Relaxed structures from a DFT study of the reaction GeH2(g) + H* → GeH3* (insertion in a surface bond) at a surface Si atom on H-covered Si(110)

They can include metastable forms and reference structures, such as a clean host or a free molecule. Learned potentials proposed many of the starting structures, and made any amorphous part.

A slab (GeH26Si60), relaxed in r2SCAN+rVV10 with the first 24 atoms held:
87
Lattice="11.5311 0 0 0 10.8716 0 0 0 25" pbc="T T F"
H 0 0.499 6
H 3.844 0.499 6
H 7.687 0.499 6
H 1.922 3.578 6
H 5.766 3.578 6
H 9.609 3.578 6
H 0 5.934 6
H 3.844 5.934 6
H 7.687 5.934 6
H 1.922 9.014 6
H 5.766 9.014 6
H 9.609 9.014 6
Si 0 1.359 7.217
Si 3.844 1.359 7.217
Si 7.687 1.359 7.217
Si 1.922 2.718 7.217
Si 5.766 2.718 7.217
Si 9.609 2.718 7.217
Si 0 6.795 7.217
Si 3.844 6.795 7.217
Si 7.687 6.795 7.217
Si 1.922 8.154 7.217
Si 5.766 8.154 7.217
Si 9.609 8.154 7.217
Si 3.844 -0.001 9.131
Si 1.923 4.078 9.129
Si 5.765 4.079 9.129
Si 9.609 4.079 9.13
Si 0.001 5.435 9.129
Si 3.844 5.436 9.13
Si 7.687 5.436 9.131
Si 1.923 9.512 9.131
Si 5.765 9.513 9.131
Si 9.609 9.513 9.129
Si 0 10.87 9.129
Si 7.687 10.87 9.127
Si 0.001 1.361 11.046
Si 7.689 1.36 11.043
Si 1.923 2.719 11.046
Si 5.765 2.714 11.046
Si 9.61 2.719 11.048
Si 0.001 6.795 11.048
Si 1.923 8.153 11.05
Si 9.609 8.151 11.046
Si 3.842 1.358 11.051
Si 3.845 6.793 11.051
Si 7.685 6.795 11.051
Si 5.764 8.156 11.053
Si 0.001 0 12.964
Si 3.84 0.009 12.978
Si 1.921 4.077 12.966
Si 5.767 4.074 12.967
Si 9.609 4.077 12.969
Si 0 5.438 12.969
Si 3.844 5.435 12.972
Si 7.688 5.438 12.973
Si 1.923 9.513 12.969
Si 5.762 9.516 12.975
Si 9.613 9.513 12.961
Si 7.689 10.869 12.956
Si 0.001 1.363 14.876
Si 3.827 1.376 14.904
Si 7.706 1.352 14.875
Si 1.909 2.723 14.884
Si 5.772 2.666 14.861
Si 9.614 2.712 14.881
Si 0.001 6.806 14.879
Si 3.846 6.804 14.883
Si 7.695 6.811 14.882
Si 1.924 8.146 14.88
Si 5.768 8.147 14.886
Si 9.614 8.153 14.874
H 5.999 3.912 15.893
H 0.001 0.491 16.089
H 3.851 0.501 16.111
H 7.693 0.47 16.079
H 1.876 3.604 16.088
H 9.607 3.581 16.097
H 3.841 5.926 16.093
H 7.708 5.942 16.098
H 11.527 5.932 16.092
H 1.924 9.021 16.092
H 5.766 9.021 16.099
H 9.615 9.029 16.085
H 4.127 3.38 17.236
H 6.053 2.144 17.455
Ge 5.645 3.669 17.559
